Relaxed point defects in Be2Ge2As3P (C2)

Each is one defect in a periodic cell, named by the atoms that it adds and removes. Nearby atoms may have rearranged, and its site needn't be the most stable one. Unless it was free, the lattice is the bulk crystal's, which may come from another functional.

Zr in place of one Ge atom (As18Be12Ge11P6Zr), loosely relaxed in r2SCAN:
48
Lattice="5.9919 8.0244 -0.0083 5.9919 -8.0244 -0.0083 4.7479 0 -9.5721" pbc="T T T"
Be 8.934 -2.647 -8.945
Be 14.911 -0.041 -8.944
Be 8.993 2.672 -8.945
As 13.182 -1.4 -8.553
As 7.32 1.23 -8.546
As 13.226 3.964 -8.519
Zr 11.267 -5.409 -7.769
Ge 11.311 -0.079 -7.772
Ge 11.324 5.272 -7.781
P 9.569 -1.534 -7.187
P 9.554 3.849 -7.211
P 9.401 -6.973 -7.132
Ge 7.73 -5.445 -6.58
Ge 7.807 -0.104 -6.601
Ge 7.822 5.313 -6.598
As 5.89 -1.387 -5.851
As 11.828 1.283 -5.842
As 5.977 4.05 -5.724
Be 10.117 2.68 -5.478
Be 10.156 -2.669 -5.429
Be 4.16 -0.025 -5.399
As 8.37 -3.914 -4.795
As 8.361 1.444 -4.801
As 8.38 6.804 -4.764
Be 6.585 -2.678 -4.149
Be 12.568 -0.002 -4.148
Be 6.608 2.672 -4.075
As 10.825 3.98 -3.795
As 10.84 -1.38 -3.728
As 4.858 1.307 -3.724
Ge 8.943 -5.426 -2.985
Ge 8.949 -0.064 -2.992
Ge 8.944 5.263 -2.982
P 7.173 -6.855 -2.419
P 7.18 -1.484 -2.438
P 7.204 3.83 -2.361
Ge 5.394 -5.418 -1.881
Ge 5.41 -0.07 -1.816
Ge 5.42 5.26 -1.814
As 3.492 -1.364 -1.08
As 9.52 1.296 -1.068
As 3.514 3.972 -1.064
Be 7.777 -2.642 -0.726
Be 1.771 -0.006 -0.694
Be 7.801 2.668 -0.647
As 5.954 -3.82 -0.163
As 6.022 1.44 -0.013
As 5.985 6.79 -0.014

Zr in place of one Ge atom (As18Be12Ge11P6Zr, charge +2), loosely relaxed in r2SCAN:
48
Lattice="5.9919 8.0244 -0.0083 5.9919 -8.0244 -0.0083 4.7479 0 -9.5721" pbc="T T T"
As 10.81 -4.018 -9.449
Be 14.907 -0.036 -8.997
Be 9.004 2.688 -8.959
Be 9.023 -2.768 -8.912
As 13.203 -1.382 -8.593
As 7.258 1.335 -8.646
As 13.201 3.996 -8.564
Ge 11.338 -0.047 -7.824
Ge 11.304 5.298 -7.834
P 9.352 -6.869 -7.244
P 9.616 -1.529 -7.24
P 9.564 3.869 -7.199
Ge 7.872 -0.138 -6.7
Ge 7.693 -5.397 -6.607
Zr 5.683 1.791 -6.646
Ge 7.854 5.356 -6.641
As 11.878 -3.796 -5.926
As 5.888 -1.345 -5.901
As 11.823 1.301 -5.867
Be 10.127 2.684 -5.465
Be 10.094 -2.605 -5.417
Be 4.071 -0.042 -5.433
As 8.322 1.454 -4.877
As 8.337 -3.866 -4.829
As 8.343 6.823 -4.778
Be 12.548 0.027 -4.165
Be 6.554 -2.68 -4.139
Be 6.559 2.76 -4.141
As 4.816 1.35 -3.783
As 10.807 -1.315 -3.748
As 10.853 3.95 -3.721
Ge 8.901 -5.38 -3.012
Ge 8.888 -0.062 -2.983
Ge 8.979 5.267 -3.007
P 7.189 -6.859 -2.423
P 7.147 -1.519 -2.415
P 7.17 3.903 -2.435
Ge 5.386 5.311 -1.851
Ge 5.415 -0.077 -1.844
Ge 5.443 -5.449 -1.736
As 3.557 -1.414 -1.079
As 9.477 1.329 -1.093
As 3.528 3.98 -1.085
Be 1.828 -0.037 -0.705
Be 7.772 2.705 -0.71
Be 7.756 -2.743 -0.635
As 6.011 1.471 -0.058
As 5.992 6.828 -0.051

Zr in place of one Ge atom (As18Be12Ge11P6Zr, charge -2, atomic moments summing to 1.1 μB), loosely relaxed in r2SCAN:
48
Lattice="5.9919 8.0244 -0.0083 5.9919 -8.0244 -0.0083 4.7479 0 -9.5721" pbc="T T T"
Be 8.946 -2.653 -8.958
Be 8.991 2.665 -8.958
Be 14.901 -0.059 -8.92
As 13.187 -1.424 -8.559
As 7.306 1.266 -8.562
As 13.249 3.954 -8.52
Ge 11.307 -0.105 -7.773
Ge 11.332 5.266 -7.778
Zr 11.246 -5.393 -7.748
P 9.59 -1.586 -7.182
P 9.546 3.851 -7.231
P 9.403 -6.994 -7.137
Ge 7.723 -5.487 -6.581
Ge 7.827 -0.102 -6.641
Ge 7.808 5.306 -6.568
As 5.9 -1.376 -5.851
As 11.782 1.276 -5.837
As 5.981 4.027 -5.67
Be 10.085 2.686 -5.502
Be 10.178 -2.7 -5.427
Be 4.178 -0.007 -5.415
As 8.361 -3.916 -4.803
As 8.35 1.446 -4.8
As 8.403 6.839 -4.764
Be 6.58 -2.67 -4.153
Be 12.571 0.003 -4.155
Be 6.627 2.674 -4.042
As 10.818 3.986 -3.84
As 10.85 -1.385 -3.744
As 4.877 1.324 -3.734
Ge 8.939 -5.427 -2.993
Ge 8.963 -0.044 -2.984
Ge 8.941 5.267 -2.986
P 7.158 -6.85 -2.421
P 7.186 -1.481 -2.442
P 7.217 3.811 -2.332
Ge 5.389 -5.371 -1.882
Ge 5.398 -0.073 -1.826
Ge 5.427 5.258 -1.818
As 3.472 -1.36 -1.064
As 3.507 3.976 -1.067
As 9.533 1.302 -1.039
Be 7.759 -2.646 -0.736
Be 1.766 0.022 -0.691
Be 7.815 2.664 -0.627
As 5.948 -3.795 -0.159
As 6.027 1.436 -0.014
As 5.981 6.799 -0.011

Zr in place of one Ge atom (As18Be12Ge11P6Zr, charge -1, atomic moments summing to 0.6 μB), loosely relaxed in r2SCAN:
48
Lattice="5.9919 8.0244 -0.0083 5.9919 -8.0244 -0.0083 4.7479 0 -9.5721" pbc="T T T"
Be 8.93 -2.659 -8.963
Be 8.994 2.65 -8.954
Be 14.904 -0.044 -8.941
As 13.189 -1.419 -8.56
As 7.312 1.239 -8.562
As 13.224 3.958 -8.511
Zr 11.277 -5.397 -7.763
Ge 11.314 -0.108 -7.777
Ge 11.324 5.27 -7.784
P 9.59 -1.583 -7.192
P 9.551 3.842 -7.231
P 9.422 -6.972 -7.148
Ge 7.729 -5.484 -6.584
Ge 7.827 -0.12 -6.65
Ge 7.827 5.314 -6.576
As 5.906 -1.384 -5.859
As 11.803 1.271 -5.847
As 6.006 4.039 -5.699
Be 10.093 2.667 -5.502
Be 10.182 -2.704 -5.437
Be 4.191 -0.007 -5.418
As 8.371 -3.928 -4.807
As 8.353 1.423 -4.812
As 8.411 6.827 -4.768
Be 6.583 -2.69 -4.164
Be 12.575 -0.009 -4.159
Be 6.637 2.671 -4.061
As 10.816 3.966 -3.832
As 10.849 -1.395 -3.737
As 4.883 1.313 -3.727
Ge 8.947 -5.437 -2.997
Ge 8.955 -0.068 -3.005
Ge 8.95 5.263 -2.994
P 7.167 -6.856 -2.429
P 7.182 -1.492 -2.45
P 7.219 3.825 -2.349
Ge 5.398 -5.394 -1.897
Ge 5.411 -0.077 -1.819
Ge 5.422 5.25 -1.816
As 3.481 -1.367 -1.084
As 9.536 1.29 -1.084
As 3.507 3.957 -1.068
Be 7.764 -2.654 -0.734
Be 1.767 0.004 -0.698
Be 7.817 2.661 -0.642
As 5.937 -3.815 -0.176
As 6.035 1.43 -0.012
As 5.978 6.79 -0.019

Zr in place of one Ge atom (As18Be12Ge11P6Zr, charge +1, atomic moments summing to 0.6 μB), loosely relaxed in r2SCAN:
48
Lattice="5.9919 8.0244 -0.0083 5.9919 -8.0244 -0.0083 4.7479 0 -9.5721" pbc="T T T"
As 10.834 -4.091 -9.396
Be 14.901 -0.036 -9.007
Be 9.001 2.695 -8.962
Be 9.057 -2.765 -8.939
As 13.199 -1.393 -8.595
As 7.284 1.299 -8.638
As 13.216 3.998 -8.561
Ge 11.338 -0.057 -7.817
Ge 11.313 5.302 -7.834
P 9.325 -6.9 -7.229
P 9.626 -1.553 -7.236
P 9.564 3.871 -7.208
Ge 7.887 -0.133 -6.714
Zr 5.647 1.846 -6.716
Ge 7.691 -5.395 -6.606
Ge 7.843 5.35 -6.639
As 5.887 -1.324 -5.914
As 11.812 1.305 -5.868
As 11.903 -3.808 -5.834
Be 10.123 2.701 -5.463
Be 10.101 -2.604 -5.413
Be 4.058 -0.023 -5.441
As 8.325 1.449 -4.88
As 8.335 -3.867 -4.826
As 8.345 6.815 -4.779
Be 6.55 -2.654 -4.151
Be 12.546 0.029 -4.166
Be 6.57 2.775 -4.137
As 4.822 1.357 -3.79
As 10.799 -1.314 -3.746
As 10.852 3.959 -3.731
Ge 8.9 -5.383 -3.012
Ge 8.887 -0.049 -2.982
Ge 8.969 5.267 -3.009
P 7.185 -6.859 -2.429
P 7.149 -1.516 -2.413
P 7.177 3.884 -2.412
Ge 5.414 -0.07 -1.853
Ge 5.386 5.304 -1.851
Ge 5.45 -5.42 -1.743
As 3.556 -1.419 -1.081
As 9.487 1.336 -1.097
As 3.512 3.984 -1.084
Be 1.828 -0.04 -0.72
Be 7.776 2.703 -0.688
Be 7.714 -2.742 -0.643
As 6.008 1.465 -0.054
As 5.991 6.825 -0.056

Zr in place of one Ge atom (As18Be12Ge11P6Zr), relaxed in HSE06:
48
Lattice="5.9919 8.0244 -0.0083 5.9919 -8.0244 -0.0083 4.7479 0 -9.5721" pbc="T T T"
Be 8.936 -2.65 -8.945
Be 14.914 -0.038 -8.942
Be 8.992 2.673 -8.944
As 13.185 -1.398 -8.555
As 7.312 1.239 -8.545
As 13.224 3.965 -8.522
Zr 11.264 -5.411 -7.77
Ge 11.312 -0.079 -7.772
Ge 11.323 5.273 -7.777
P 9.568 -1.535 -7.188
P 9.555 3.845 -7.209
P 9.411 -6.966 -7.136
Ge 7.733 -5.443 -6.583
Ge 7.803 -0.103 -6.603
Ge 7.821 5.309 -6.603
As 5.891 -1.388 -5.847
As 11.829 1.285 -5.841
As 5.972 4.039 -5.734
Be 10.117 2.678 -5.475
Be 10.157 -2.673 -5.433
Be 4.162 -0.022 -5.401
As 8.37 -3.914 -4.797
As 8.358 1.444 -4.805
As 8.383 6.803 -4.769
Be 12.57 -0.004 -4.15
Be 6.587 -2.678 -4.147
Be 6.608 2.674 -4.077
As 10.828 3.979 -3.794
As 10.838 -1.38 -3.736
As 4.86 1.307 -3.725
Ge 8.945 -5.425 -2.986
Ge 8.949 -0.06 -2.992
Ge 8.944 5.263 -2.982
P 7.174 -6.854 -2.421
P 7.181 -1.484 -2.434
P 7.202 3.831 -2.361
Ge 5.396 -5.419 -1.876
Ge 5.408 -0.071 -1.814
Ge 5.417 5.263 -1.819
As 3.486 -1.363 -1.074
As 9.519 1.296 -1.065
As 3.512 3.971 -1.062
Be 7.776 -2.645 -0.722
Be 1.767 -0.002 -0.691
Be 7.799 2.668 -0.646
As 5.961 -3.827 -0.148
As 6.02 1.441 -0.011
As 5.985 6.787 -0.013

Zr in place of one Ge atom (As18Be12Ge11P6Zr, charge -1, atomic moments summing to 0.6 μB), loosely relaxed in HSE06:
48
Lattice="5.9919 8.0244 -0.0083 5.9919 -8.0244 -0.0083 4.7479 0 -9.5721" pbc="T T T"
Be 8.935 -2.662 -8.968
Be 8.992 2.649 -8.953
Be 14.903 -0.044 -8.94
As 13.187 -1.418 -8.561
As 7.311 1.243 -8.557
As 13.223 3.958 -8.513
Zr 11.272 -5.405 -7.762
Ge 11.314 -0.105 -7.779
Ge 11.32 5.267 -7.781
P 9.592 -1.583 -7.194
P 9.548 3.839 -7.227
P 9.42 -6.972 -7.15
Ge 7.734 -5.479 -6.586
Ge 7.831 -0.119 -6.648
Ge 7.823 5.312 -6.583
As 5.909 -1.383 -5.862
As 11.809 1.274 -5.849
As 6.002 4.028 -5.71
Be 10.098 2.668 -5.498
Be 10.185 -2.708 -5.44
Be 4.19 -0.005 -5.42
As 8.373 -3.928 -4.808
As 8.354 1.426 -4.815
As 8.412 6.827 -4.774
Be 6.585 -2.687 -4.165
Be 12.575 -0.009 -4.159
Be 6.635 2.674 -4.065
As 10.818 3.968 -3.829
As 10.846 -1.396 -3.742
As 4.88 1.313 -3.729
Ge 8.946 -5.435 -2.996
Ge 8.954 -0.068 -3.006
Ge 8.948 5.265 -2.994
P 7.167 -6.856 -2.429
P 7.184 -1.496 -2.444
P 7.217 3.824 -2.349
Ge 5.4 -5.394 -1.892
Ge 5.413 -0.077 -1.818
Ge 5.422 5.253 -1.817
As 3.478 -1.362 -1.082
As 9.535 1.292 -1.084
As 3.509 3.958 -1.067
Be 7.76 -2.661 -0.727
Be 1.766 0.01 -0.692
Be 7.816 2.661 -0.642
As 5.944 -3.826 -0.161
As 6.033 1.434 -0.013
As 5.98 6.79 -0.015

Zr in place of one Ge atom (As18Be12Ge11P6Zr, charge +2), loosely relaxed in HSE06:
48
Lattice="5.9919 8.0244 -0.0083 5.9919 -8.0244 -0.0083 4.7479 0 -9.5721" pbc="T T T"
As 10.77 -3.95 -9.53
Be 14.913 -0.035 -8.986
Be 8.995 -2.748 -8.906
Be 8.998 2.682 -8.948
As 13.206 -1.384 -8.597
As 7.238 1.347 -8.631
As 13.202 3.985 -8.568
Ge 11.347 -0.045 -7.816
Ge 11.308 5.296 -7.826
P 9.376 -6.857 -7.248
P 9.621 -1.528 -7.235
P 9.562 3.867 -7.198
Ge 7.873 -0.131 -6.696
Ge 7.697 -5.401 -6.606
Zr 5.698 1.765 -6.626
Ge 7.845 5.348 -6.647
As 11.862 -3.818 -5.95
As 5.89 -1.341 -5.896
As 11.821 1.302 -5.853
Be 10.125 2.685 -5.466
Be 10.096 -2.609 -5.418
Be 4.073 -0.037 -5.425
As 8.325 1.452 -4.874
As 8.338 -3.87 -4.83
As 8.346 6.82 -4.787
Be 12.552 0.024 -4.158
Be 6.562 -2.676 -4.137
Be 6.56 2.753 -4.146
As 10.813 -1.324 -3.75
As 4.818 1.346 -3.771
As 10.851 3.962 -3.735
Ge 8.9 -5.377 -3.011
Ge 8.895 -0.06 -2.983
Ge 8.969 5.266 -3.01
P 7.193 -6.861 -2.416
P 7.153 -1.518 -2.415
P 7.169 3.888 -2.441
Ge 5.436 -5.451 -1.764
Ge 5.422 -0.076 -1.833
Ge 5.391 5.303 -1.849
As 3.547 -1.41 -1.086
As 9.482 1.321 -1.082
As 3.53 3.969 -1.077
Be 1.819 -0.031 -0.688
Be 7.774 2.701 -0.712
Be 7.774 -2.736 -0.644
As 6.014 1.473 -0.049
As 5.991 6.822 -0.044

Zr in place of one Ge atom (As18Be12Ge11P6Zr, charge -2, atomic moments summing to 1 μB), relaxed in HSE06:
48
Lattice="5.9919 8.0244 -0.0083 5.9919 -8.0244 -0.0083 4.7479 0 -9.5721" pbc="T T T"
As 10.729 6.797 -9.575
Be 8.951 -2.657 -8.961
Be 8.989 2.661 -8.952
Be 14.901 -0.053 -8.913
As 13.188 -1.423 -8.564
As 7.302 1.271 -8.556
As 13.247 3.957 -8.526
Ge 11.312 -0.102 -7.772
Ge 11.328 5.264 -7.772
Zr 11.256 -5.394 -7.748
P 9.596 -1.586 -7.184
P 9.539 3.849 -7.223
P 9.416 -6.978 -7.142
Ge 7.728 -5.48 -6.59
Ge 7.826 -0.108 -6.648
Ge 7.797 5.305 -6.576
As 5.898 -1.374 -5.85
As 11.792 1.28 -5.834
As 5.977 4.013 -5.679
Be 10.089 2.684 -5.499
Be 10.183 -2.704 -5.433
Be 4.176 0 -5.419
As 8.364 -3.919 -4.807
As 8.348 1.445 -4.813
As 8.407 6.833 -4.772
Be 6.585 -2.668 -4.155
Be 12.574 -0.001 -4.153
Be 6.626 2.676 -4.047
As 10.848 -1.386 -3.753
As 10.823 3.986 -3.841
As 4.876 1.324 -3.734
Ge 8.937 -5.425 -2.991
Ge 8.961 -0.04 -2.986
Ge 8.941 5.27 -2.985
P 7.158 -6.847 -2.42
P 7.188 -1.483 -2.435
P 7.212 3.817 -2.333
Ge 5.386 -5.374 -1.88
Ge 5.398 -0.074 -1.823
Ge 5.421 5.266 -1.818
As 3.464 -1.356 -1.059
As 3.504 3.973 -1.061
As 9.53 1.301 -1.035
Be 7.751 -2.654 -0.729
Be 1.762 0.027 -0.683
Be 7.813 2.664 -0.63
As 5.952 -3.812 -0.145
As 6.027 1.438 -0.013

Zr in place of one Ge atom (As18Be12Ge11P6Zr, charge +1, atomic moments summing to 0.6 μB), loosely relaxed in HSE06:
48
Lattice="5.9919 8.0244 -0.0083 5.9919 -8.0244 -0.0083 4.7479 0 -9.5721" pbc="T T T"
As 10.817 -4.048 -9.422
Be 14.901 -0.036 -8.998
Be 8.998 2.688 -8.957
Be 9.036 -2.755 -8.937
As 13.196 -1.397 -8.603
As 7.267 1.312 -8.632
As 13.216 3.991 -8.563
Ge 11.342 -0.055 -7.813
Ge 11.314 5.301 -7.825
P 9.346 -6.89 -7.232
P 9.626 -1.552 -7.235
P 9.561 3.869 -7.211
Ge 7.885 -0.127 -6.715
Zr 5.659 1.825 -6.705
Ge 7.693 -5.399 -6.606
Ge 7.837 5.346 -6.647
As 11.893 -3.823 -5.851
As 5.892 -1.321 -5.908
As 11.813 1.304 -5.858
Be 10.121 2.697 -5.471
Be 10.102 -2.608 -5.415
Be 4.062 -0.02 -5.436
As 8.327 1.447 -4.881
As 8.334 -3.87 -4.826
As 8.349 6.812 -4.786
Be 12.552 0.027 -4.16
Be 6.553 -2.655 -4.146
Be 6.571 2.772 -4.142
As 4.826 1.354 -3.783
As 10.805 -1.32 -3.748
As 10.848 3.96 -3.747
Ge 8.901 -5.382 -3.013
Ge 8.893 -0.043 -2.984
Ge 8.966 5.266 -3.004
P 7.178 -6.852 -2.423
P 7.159 -1.515 -2.415
P 7.18 3.872 -2.415
Ge 5.391 5.295 -1.852
Ge 5.445 -5.402 -1.754
Ge 5.416 -0.076 -1.847
As 3.541 -1.409 -1.079
As 9.498 1.334 -1.088
As 3.514 3.976 -1.08
Be 7.726 -2.744 -0.652
Be 1.812 -0.031 -0.71
Be 7.781 2.699 -0.689
As 6.012 1.465 -0.051
As 5.985 6.819 -0.051
